Relaxed structures: P-3m1 Ge2Sb2Te5(0001) on I41/a CaZnF4(001)

5 cells of Ge2Sb2Te5(0001) on 3 of CaZnF4(001), with [1-100] along [110]; the film is strained by +4.8% and +0.8% in the plane and −2.5% along its normal. The learned potential PET-MAD placed the film on the substrate, for up to three pairs of terminations. DFT then relaxed up to 6 Å on each side of the interface, with the rest of the substrate held and the rest of the film rigid, and the same atoms of each slab alone.

The interface (21 Ca, 84 F, 20 Ge, 20 Sb, 50 Te and 21 Zn atoms), relaxed in r2SCAN+rVV10:
216
Lattice="5.2394 5.2394 0 -10.4788 5.2394 0 0 0 64.8" pbc="T T F"
F 1.107 1.304 6.542
F -6.349 3.938 6.543
F -1.109 3.939 6.543
F -4.132 6.543 6.542
F 1.107 6.543 6.542
F -6.349 9.178 6.543
Zn -0.002 0.001 7.349
Zn -5.241 5.24 7.349
Zn -0.002 5.24 7.349
Ca -2.621 2.621 7.551
Ca 2.618 2.621 7.551
Ca -2.621 7.861 7.551
F -1.355 0.942 8.392
F -3.89 4.298 8.394
F 1.35 4.298 8.394
F -6.594 6.181 8.392
F -1.355 6.181 8.392
F -3.89 9.537 8.394
F 1.386 1.712 9.302
F -6.629 3.537 9.301
F -1.389 3.537 9.301
F -3.854 6.951 9.302
F 1.386 6.951 9.302
F -6.629 8.777 9.301
Ca -7.861 5.242 10.206
Ca -2.622 5.242 10.206
Ca 2.618 5.242 10.206
Zn -5.242 2.623 10.261
Zn -0.003 2.623 10.261
Zn -5.242 7.862 10.261
F -0.949 1.244 11.213
F -4.289 3.996 11.212
F 0.95 3.996 11.212
F -6.188 6.483 11.213
F -0.949 6.483 11.213
F -4.289 9.235 11.212
F -6.904 3.968 11.978
F -1.665 3.968 11.978
F 3.575 3.968 11.978
F -8.814 6.511 11.978
F -3.575 6.511 11.978
F 1.665 6.511 11.978
Ca 0 0 12.977
Zn -2.62 2.62 12.977
Zn 2.62 2.62 12.977
Ca -5.239 5.239 12.977
Ca 0 5.239 12.977
Zn -2.62 7.859 12.977
F -1.271 1.665 13.975
F -3.968 3.575 13.975
F 1.271 3.575 13.975
F -6.511 6.904 13.975
F -1.271 6.904 13.975
F -3.968 8.814 13.975
F -6.511 4.285 14.708
F -1.271 4.285 14.708
F 3.968 4.285 14.708
F -9.208 6.194 14.708
F -3.968 6.194 14.708
F 1.271 6.194 14.708
Ca -5.239 2.62 15.707
Ca 0 2.62 15.707
Zn -7.859 5.239 15.707
Zn -2.62 5.239 15.707
Zn 2.62 5.239 15.707
Ca -5.239 7.859 15.707
F -1.665 1.348 16.705
F -3.575 3.891 16.705
F 1.665 3.891 16.705
F -6.904 6.588 16.705
F -1.665 6.588 16.705
F -3.575 9.13 16.705
F 0.955 1.348 17.439
F -6.194 3.891 17.439
F -0.955 3.891 17.439
F -4.285 6.588 17.439
F 0.955 6.588 17.439
F -6.194 9.13 17.439
Zn 0 0 18.437
Ca -2.62 2.62 18.437
Ca 2.62 2.62 18.437
Zn -5.239 5.239 18.437
Zn 0 5.239 18.437
Ca -2.62 7.859 18.437
F -1.348 0.955 19.435
F -3.891 4.285 19.435
F 1.348 4.285 19.435
F -6.588 6.194 19.435
F -1.348 6.194 19.435
F -3.891 9.524 19.435
F 1.383 1.666 20.211
F -6.618 3.577 20.207
F -1.382 3.573 20.201
F -3.87 6.896 20.19
F 1.369 6.899 20.179
F -6.608 8.821 20.178
Zn -5.232 2.616 21.135
Zn -0.004 2.618 21.14
Zn -5.248 7.854 21.128
Ca -7.856 5.241 21.209
Ca -2.629 5.234 21.198
Ca 2.617 5.239 21.186
F -0.914 1.232 22.109
F -4.336 4.002 22.118
F 0.907 4.008 22.102
F -6.161 6.484 22.12
F -0.94 6.49 22.104
F -4.309 9.224 22.1
F -1.668 3.969 23.032
F 3.567 3.953 22.954
F -3.561 6.479 22.997
F 1.648 6.528 22.96
F -6.933 4.013 23.056
F -8.812 6.487 23.061
Ca -0.002 5.267 23.835
Ca -5.255 10.43 23.839
Ca -5.234 5.256 23.877
Zn -2.63 2.602 24.02
Zn 2.632 2.632 24.026
Zn -2.638 7.852 24.01
F -1.41 1.394 24.815
F -3.905 3.731 24.845
F 1.349 3.78 24.811
F -1.289 6.808 24.823
F -4.03 8.84 24.818
F -6.531 6.797 24.855
Te -7.511 4.83 27.326
Te -3.357 5.905 27.299
Te -6.463 9.07 27.312
Te -0.207 2.77 27.365
Te 0.919 6.883 27.351
Sb -3.923 8.203 28.945
Sb -4.956 4.021 28.959
Sb -0.73 5.045 29.044
Sb 3.413 6.127 28.961
Sb -8.093 7.141 28.997
Te -5.835 6.527 30.948
Te -2.702 3.394 30.969
Te 1.497 4.428 30.967
Te -10 5.488 30.968
Te -1.657 7.592 30.958
Ge -0.077 2.469 32.612
Ge -7.412 4.565 32.612
Ge -3.221 5.613 32.612
Ge 0.971 6.661 32.612
Ge -6.364 8.757 32.612
Te -5.155 4.057 34.298
Te -0.964 5.105 34.298
Te 3.228 6.153 34.298
Te -8.299 7.2 34.298
Te -4.107 8.248 34.298
Ge -2.527 3.171 36.002
Ge 1.665 4.219 36.002
Ge -9.862 5.267 36.002
Ge -5.671 6.315 36.002
Ge -1.479 7.363 36.002
Te -0.246 2.629 37.64
Te -7.582 4.725 37.64
Te -3.39 5.772 37.64
Te 0.802 6.82 37.64
Te -6.534 8.916 37.64
Sb -5.048 3.892 39.617
Sb -0.856 4.94 39.617
Sb 3.335 5.988 39.617
Sb -8.191 7.035 39.617
Sb -4 8.083 39.617
Te -2.702 3.285 41.257
Te 1.49 4.333 41.257
Te -10.037 5.381 41.257
Te -5.845 6.429 41.257
Te -1.654 7.477 41.257
Te -0.196 2.635 44.246
Te -7.531 4.731 44.246
Te -3.339 5.779 44.246
Te 0.852 6.827 44.246
Te -6.483 8.923 44.246
Sb -4.994 3.935 45.901
Sb -0.802 4.983 45.901
Sb 3.389 6.031 45.901
Sb -8.138 7.078 45.901
Sb -3.946 8.126 45.901
Te -2.678 3.329 47.879
Te 1.513 4.377 47.879
Te -10.014 5.425 47.879
Te -5.822 6.473 47.879
Te -1.63 7.52 47.879
Ge -0.077 2.469 49.517
Ge -7.412 4.565 49.517
Ge -3.221 5.613 49.517
Ge 0.971 6.661 49.517
Ge -6.364 8.757 49.517
Te -5.155 4.057 51.204
Te -0.964 5.105 51.204
Te 3.228 6.153 51.204
Te -8.299 7.2 51.204
Te -4.107 8.248 51.204
Ge -2.527 3.171 52.908
Ge 1.665 4.219 52.908
Ge -9.862 5.267 52.908
Ge -5.671 6.315 52.908
Ge -1.479 7.363 52.908
Te -0.302 2.621 54.574
Te -7.637 4.716 54.574
Te -3.445 5.764 54.574
Te 0.746 6.812 54.574
Te -6.589 8.908 54.574
Sb -5.116 3.87 56.538
Sb -0.924 4.918 56.538
Sb 3.267 5.966 56.538
Sb -8.259 7.014 56.538
Sb -4.068 8.062 56.538
Te -2.792 3.265 58.193
Te 1.399 4.313 58.193
Te -10.128 5.36 58.193
Te -5.936 6.408 58.193
Te -1.745 7.456 58.193

The strained slab of P-3m1 Ge2Sb2Te5(0001) alone (20 Ge, 20 Sb and 50 Te atoms), relaxed in r2SCAN+rVV10:
90
Lattice="5.2394 5.2394 0 -10.4788 5.2394 0 0 0 44.8" pbc="T T F"
Te -0.202 2.752 6.97
Te -7.536 4.848 6.969
Te -3.345 5.896 6.97
Te 0.847 6.944 6.97
Te -6.488 9.039 6.97
Sb -4.983 4.008 8.624
Sb -0.791 5.056 8.624
Sb 3.401 6.104 8.624
Sb -8.126 7.152 8.624
Sb -3.934 8.2 8.624
Te -2.711 3.397 10.601
Te 1.481 4.444 10.601
Te -10.046 5.493 10.601
Te -5.855 6.541 10.601
Te -1.663 7.588 10.601
Ge -0.099 2.473 12.256
Ge -7.435 4.568 12.256
Ge -3.243 5.616 12.256
Ge 0.948 6.664 12.256
Ge -6.387 8.76 12.256
Te -5.178 4.06 13.942
Te -0.986 5.108 13.942
Te 3.205 6.156 13.942
Te -8.321 7.204 13.942
Te -4.13 8.252 13.942
Ge -2.55 3.175 15.647
Ge 1.642 4.223 15.647
Ge -9.885 5.271 15.647
Ge -5.693 6.319 15.647
Ge -1.502 7.366 15.647
Te -0.269 2.632 17.284
Te -7.604 4.728 17.284
Te -3.413 5.776 17.284
Te 0.779 6.824 17.284
Te -6.556 8.919 17.284
Sb -5.071 3.895 19.261
Sb -0.879 4.943 19.261
Sb 3.313 5.991 19.261
Sb -8.214 7.039 19.261
Sb -4.023 8.087 19.261
Te -2.724 3.289 20.901
Te 1.467 4.337 20.901
Te -10.059 5.385 20.901
Te -5.868 6.432 20.901
Te -1.676 7.48 20.901
Te -0.218 2.639 23.89
Te -7.553 4.734 23.89
Te -3.362 5.782 23.89
Te 0.83 6.83 23.89
Te -6.506 8.926 23.89
Sb -5.017 3.938 25.545
Sb -0.825 4.986 25.545
Sb 3.367 6.034 25.545
Sb -8.16 7.082 25.545
Sb -3.969 8.13 25.545
Te -2.701 3.332 27.523
Te 1.491 4.38 27.523
Te -10.036 5.428 27.523
Te -5.845 6.476 27.523
Te -1.653 7.524 27.523
Ge -0.099 2.473 29.162
Ge -7.435 4.568 29.162
Ge -3.243 5.616 29.162
Ge 0.948 6.664 29.162
Ge -6.387 8.76 29.162
Te -5.178 4.06 30.848
Te -0.986 5.108 30.848
Te 3.205 6.156 30.848
Te -8.321 7.204 30.848
Te -4.13 8.252 30.848
Ge -2.55 3.175 32.552
Ge 1.642 4.223 32.552
Ge -9.885 5.271 32.552
Ge -5.693 6.319 32.552
Ge -1.502 7.366 32.552
Te -0.324 2.624 34.218
Te -7.66 4.72 34.218
Te -3.468 5.767 34.218
Te 0.724 6.815 34.218
Te -6.612 8.911 34.218
Sb -5.138 3.874 36.183
Sb -0.947 4.921 36.183
Sb 3.245 5.969 36.183
Sb -8.282 7.017 36.183
Sb -4.09 8.065 36.183
Te -2.815 3.268 37.837
Te 1.376 4.316 37.837
Te -10.15 5.364 37.837
Te -5.959 6.412 37.837
Te -1.767 7.46 37.837
